La4SnTe4 (C2/m)

La4SnTe4 was built from Y4SnTe4 (C2/m; itself a constructed crystal) by replacing Y by La.

Method
The geometry is from r2SCAN (VASP, 500 eV cutoff) under symmetry constraints. Values from PBEsol (VASP) and the machine-learned potential PET-OMAD-S follow a separate relaxation.

Computing times, on virtual CPUs of a shared Intel Xeon server
Method | k-points | One run
r2SCAN (VASP) | 8×8×8 | 6.8 min on 16 CPUs
PBEsol (VASP) | 8×8×8 | 7.7 min on 12 CPUs
PET-OMAD-S | n/a | under 1 s on 1 CPU
One run is the wall time to compute the 9-atom cell from scratch, at fixed geometry with those k-points, plus any analysis of its bands, orbitals and charges, which differs between methods.

Spin-orbit coupling is left out of the properties listed below, though the crystal holds Te. The density of states is a broadened average over interpolated bands, and can be 20% or more from the value at the Fermi level itself.

Structure
The crystal is monoclinic (C2/m). Its primitive cell in JSON:
{"lattice_angstrom": [[0.0, -4.6434, 0.0], [-3.891, 2.3217, -6.6859], [7.5165, 2.3217, -6.6727]], "species": ["La", "La", "La", "La", "Sn", "Te", "Te", "Te", "Te"], "fractional": [[0.7976, 0.8936, 0.7016], [0.2024, 0.1064, 0.2984], [0.5917, 0.2882, 0.8952], [0.4083, 0.7118, 0.1048], [0.0, 0.0, 0.0], [0.8004, 0.4064, 0.1944], [0.1996, 0.5936, 0.8056], [0.6092, 0.8222, 0.3961], [0.3908, 0.1778, 0.6039]]}

Properties
Property | Method and value
Band gap (eV) | r2SCAN gives 0.14, PBEsol gives 0.00
Formation energy (eV/atom) | r2SCAN gives −1.670, PBEsol gives −1.359, PET-OMAD-S gives −1.215
Volume per atom (Å³) | r2SCAN gives 39.32, PBEsol gives 37.22, PET-OMAD-S gives 38.39
Bulk modulus (GPa) | PET-OMAD-S gives 36
Density of states at E_F (states/eV per atom) | PBEsol gives 0.15

Stability
At 0 K, PET-OMAD-S finds no imaginary vibration in a supercell of 36 atoms.